Relaxed surfaces of Ca3Pd2AsP2 (Cmcm)

Miller indices refer to the conventional cell with roughly a = 4.2 Å, b = 10.6 Å, c = 14.9 Å. A slab's termination, or an adsorbate's site, needn't be the most stable one. Unless it was free, the lattice is the bulk crystal's, which may come from another functional.

A (010) slab (4 As, 12 Ca, 8 P and 8 Pd atoms), relaxed in RPBE:
32
Lattice="4.2308 0 0 0 15.1912 0 0 0 24.3174" pbc="T T F"
Ca 0 11.393 7.526
P 0 8.324 7.716
P 0 14.463 7.716
Pd 2.115 9.268 8.199
Pd 2.115 13.519 8.199
Ca 2.115 1.438 8.382
Ca 2.115 6.158 8.382
As 0 3.798 9.07
As 2.115 11.393 9.723
Ca 0 9.023 10.571
Ca 0 13.763 10.571
Pd 0 1.7 10.69
Pd 0 5.896 10.69
P 2.115 0.849 11.443
Ca 2.115 3.798 11.391
P 2.115 6.746 11.443
P 2.115 8.445 12.874
Ca 2.115 11.393 12.926
P 2.115 14.342 12.874
Pd 0 9.295 13.627
Pd 0 13.491 13.627
Ca 0 1.428 13.747
Ca 0 6.168 13.747
As 2.115 3.798 14.595
As 0 11.393 15.248
Ca 2.115 9.033 15.935
Ca 2.115 13.754 15.935
Pd 2.115 1.672 16.119
Pd 2.115 5.924 16.119
P 0 0.728 16.602
P 0 6.868 16.602
Ca 0 3.798 16.791

A (010) slab with CO added as an adsorbate (8 As, 1 C, 24 Ca, 1 O, 16 P and 16 Pd atoms), relaxed in RPBE with the first 38 atoms held:
66
Lattice="8.4616 0 0 0 15.1912 0 0 0 24.3174" pbc="T T F"
Ca 0 11.393 6.276
Ca 4.231 11.393 6.276
P 0 8.324 6.466
P 4.231 8.324 6.466
P 0 14.463 6.466
P 4.231 14.463 6.466
Pd 2.115 9.268 6.949
Pd 6.346 9.268 6.949
Pd 2.115 13.519 6.949
Pd 6.346 13.519 6.949
Ca 2.115 1.438 7.132
Ca 6.346 1.438 7.132
Ca 2.115 6.158 7.132
Ca 6.346 6.158 7.132
As 0 3.798 7.82
As 4.231 3.798 7.82
As 2.115 11.393 8.473
As 6.346 11.393 8.473
Ca 0 9.023 9.321
Ca 4.231 9.023 9.321
Ca 0 13.763 9.321
Ca 4.231 13.763 9.321
Pd 0 1.7 9.44
Pd 4.231 1.7 9.44
Pd 0 5.896 9.44
Pd 4.231 5.896 9.44
Ca 2.115 3.798 10.141
Ca 6.346 3.798 10.141
P 2.115 0.849 10.193
P 6.346 0.849 10.193
P 2.115 6.746 10.193
P 6.346 6.746 10.193
P 2.115 8.445 11.624
P 6.346 8.445 11.624
P 2.115 14.342 11.624
P 6.346 14.342 11.624
Ca 2.115 11.393 11.676
Ca 6.346 11.393 11.676
Pd 4.23 9.318 12.377
Pd 8.456 9.293 12.402
Pd 0 13.493 12.391
Pd 4.231 13.509 12.385
Ca 0.008 1.451 12.5
Ca 4.225 1.458 12.514
Ca 0.028 6.132 12.543
Ca 4.262 6.152 12.482
As 2.093 3.821 13.376
As 6.385 3.786 13.352
As 4.222 11.433 13.997
As 8.459 11.388 14.008
Ca 2.183 9.127 14.696
Ca 6.228 9.18 14.708
Ca 2.107 13.758 14.702
Ca 6.351 13.754 14.699
Pd 6.344 5.962 14.819
Pd 2.117 1.642 14.866
Pd 6.341 1.642 14.87
Pd 2.168 6.035 14.997
P 8.46 0.657 15.313
P 4.28 7.072 15.29
P 4.231 0.753 15.371
Ca 4.239 3.831 15.503
P 8.34 7.043 15.527
Ca 8.459 3.639 15.612
C 0.827 5.966 16.541
O 0.834 5.153 17.47

A (010) slab with CO added as an adsorbate (8 As, 1 C, 24 Ca, 1 O, 16 P and 16 Pd atoms), relaxed in RPBE with the first 38 atoms held:
66
Lattice="8.4616 0 0 0 15.1912 0 0 0 24.3174" pbc="T T F"
Ca 0 11.393 6.276
Ca 4.231 11.393 6.276
P 0 8.324 6.466
P 4.231 8.324 6.466
P 0 14.463 6.466
P 4.231 14.463 6.466
Pd 2.115 9.268 6.949
Pd 6.346 9.268 6.949
Pd 2.115 13.519 6.949
Pd 6.346 13.519 6.949
Ca 2.115 1.438 7.132
Ca 6.346 1.438 7.132
Ca 2.115 6.158 7.132
Ca 6.346 6.158 7.132
As 0 3.798 7.82
As 4.231 3.798 7.82
As 2.115 11.393 8.473
As 6.346 11.393 8.473
Ca 0 9.023 9.321
Ca 4.231 9.023 9.321
Ca 0 13.763 9.321
Ca 4.231 13.763 9.321
Pd 0 1.7 9.44
Pd 4.231 1.7 9.44
Pd 0 5.896 9.44
Pd 4.231 5.896 9.44
Ca 2.115 3.798 10.141
Ca 6.346 3.798 10.141
P 2.115 0.849 10.193
P 6.346 0.849 10.193
P 2.115 6.746 10.193
P 6.346 6.746 10.193
P 2.115 8.445 11.624
P 6.346 8.445 11.624
P 2.115 14.342 11.624
P 6.346 14.342 11.624
Ca 2.115 11.393 11.676
Ca 6.346 11.393 11.676
Pd 0 9.306 12.383
Pd 4.232 9.281 12.393
Pd 4.233 13.471 12.382
Pd 8.457 13.496 12.428
Ca 4.237 1.427 12.514
Ca 8.458 1.446 12.507
Ca 4.233 6.143 12.511
Ca 0.008 6.175 12.495
As 2.081 3.805 13.324
As 6.395 3.804 13.316
As 0.008 11.388 13.988
As 4.221 11.358 13.997
Ca 2.104 9.021 14.7
Ca 6.361 9.019 14.699
Ca 2.226 13.71 14.704
Pd 6.346 1.692 14.844
Ca 6.199 13.621 14.8
Pd 2.128 1.685 14.868
Pd 2.13 5.923 14.872
Pd 6.348 5.922 14.864
P 4.24 0.571 15.348
P 0.005 6.911 15.336
P 4.239 6.841 15.367
Ca 4.246 3.742 15.488
Ca 0.003 3.945 15.54
P 0.04 0.92 15.582
C 8.079 14.771 16.469
O 7.613 13.786 17.008

A (010) slab with CO added as an adsorbate (8 As, 1 C, 24 Ca, 1 O, 16 P and 16 Pd atoms), relaxed in RPBE with the first 38 atoms held:
66
Lattice="8.4616 0 0 0 15.1912 0 0 0 24.3174" pbc="T T F"
Ca 0 11.393 6.276
Ca 4.231 11.393 6.276
P 0 8.324 6.466
P 4.231 8.324 6.466
P 0 14.463 6.466
P 4.231 14.463 6.466
Pd 2.115 9.268 6.949
Pd 6.346 9.268 6.949
Pd 2.115 13.519 6.949
Pd 6.346 13.519 6.949
Ca 2.115 1.438 7.132
Ca 6.346 1.438 7.132
Ca 2.115 6.158 7.132
Ca 6.346 6.158 7.132
As 0 3.798 7.82
As 4.231 3.798 7.82
As 2.115 11.393 8.473
As 6.346 11.393 8.473
Ca 0 9.023 9.321
Ca 4.231 9.023 9.321
Ca 0 13.763 9.321
Ca 4.231 13.763 9.321
Pd 0 1.7 9.44
Pd 4.231 1.7 9.44
Pd 0 5.896 9.44
Pd 4.231 5.896 9.44
Ca 2.115 3.798 10.141
Ca 6.346 3.798 10.141
P 2.115 0.849 10.193
P 6.346 0.849 10.193
P 2.115 6.746 10.193
P 6.346 6.746 10.193
P 2.115 8.445 11.624
P 6.346 8.445 11.624
P 2.115 14.342 11.624
P 6.346 14.342 11.624
Ca 2.115 11.393 11.676
Ca 6.346 11.393 11.676
Pd 0 9.308 12.39
Pd 4.231 9.283 12.396
Pd 0 13.491 12.418
Pd 4.231 13.464 12.377
Ca 0 1.442 12.494
Ca 4.231 1.422 12.514
Ca 4.231 6.14 12.511
Ca 0 6.174 12.497
As 2.073 3.792 13.323
As 6.389 3.792 13.323
As 0 11.397 14.006
As 4.231 11.361 14
Ca 2.104 9.008 14.7
Ca 6.358 9.008 14.7
Ca 2.231 13.692 14.714
Ca 6.23 13.692 14.714
Pd 2.116 1.675 14.855
Pd 6.346 1.675 14.855
Pd 2.121 5.905 14.87
Pd 6.341 5.905 14.87
P 0 6.885 15.343
P 4.231 0.568 15.357
P 4.231 6.831 15.364
P 0 0.812 15.53
Ca 4.231 3.727 15.491
Ca 0 3.902 15.542
C 0 14.865 16.761
O 0 14.062 17.647
